Relaxed surfaces of PbBi4Ta2O11Te (P2/c)

Miller indices refer to the conventional cell with roughly a = 19.1 Å, b = 5.6 Å, c = 5.6 Å, beta = 92.5°. A slab's termination, or an adsorbate's site, needn't be the most stable one. Unless it was free, the lattice is the bulk crystal's, which may come from another functional.

A (100) slab (16 Bi, 44 O, 4 Pb, 8 Ta and 4 Te atoms), relaxed in r2SCAN:
76
Lattice="7.8986 0 0 0.0106 7.8986 0 0 0 33.9451" pbc="T T F"
Te 3.815 1.73 7.533
Te 3.764 5.646 7.561
Bi 5.261 7.637 9.137
Bi 5.451 3.648 9.369
Bi 1.755 3.691 9.443
Bi 1.822 7.626 9.454
O 1.471 5.658 10.449
O 7.692 3.442 10.467
O 3.657 7.565 10.646
O 7.671 7.736 10.645
O 1.788 1.68 10.674
O 3.594 3.715 10.669
O 5.677 5.551 10.708
O 5.528 1.815 10.79
Bi 7.623 1.747 11.764
Bi 7.708 5.932 11.86
Bi 3.659 1.945 11.993
Bi 4.074 5.71 12.088
O 1.82 3.386 12.976
O 5.07 3.75 13.045
O 5.614 7.066 13.026
O 1.256 7.394 12.975
O 5.401 1.499 14.776
O 7.417 3.442 14.788
Ta 1.527 3.482 14.787
Ta 1.532 7.427 14.815
O 3.484 7.359 14.801
Ta 5.457 3.511 14.885
Ta 5.488 7.459 14.904
O 1.514 1.487 15.048
O 1.463 5.434 14.996
O 7.422 7.435 15.185
O 3.463 3.466 15.272
O 5.459 5.435 15.261
Pb 3.368 1.475 16.974
Pb 7.515 1.506 16.971
O 5.633 3.278 16.988
O 1.31 3.48 16.994
Pb 7.496 5.415 16.974
Pb 3.399 5.465 16.971
O 1.686 7.4 16.951
O 5.262 7.601 16.958
O 5.435 5.444 18.684
O 7.431 7.414 18.674
O 3.472 3.444 18.76
O 1.47 1.494 18.897
O 1.532 5.445 18.95
Ta 5.406 3.421 19.041
Ta 1.463 3.452 19.13
O 7.41 3.52 19.144
Ta 5.437 7.369 19.06
O 5.482 1.481 19.169
Ta 1.468 7.397 19.158
O 3.477 7.437 19.158
O 5.28 3.814 20.919
O 5.824 7.129 20.9
O 1.74 3.485 20.97
O 1.175 7.493 20.969
Bi 6.82 5.169 21.857
Bi 7.225 1.036 21.952
Bi 3.186 4.947 22.086
Bi 3.261 1.234 22.181
O 5.356 1.166 23.155
O 5.217 5.328 23.237
O 1.197 1.3 23.271
O 3.223 3.143 23.3
O 7.237 3.315 23.299
O 7.3 7.165 23.276
O 1.524 5.222 23.496
O 3.202 7.437 23.478
Bi 1.173 3.254 24.491
Bi 1.24 7.189 24.502
Bi 5.443 7.232 24.576
Bi 5.633 3.243 24.809
Te 7.068 1.251 26.412
Te 7.13 5.233 26.385
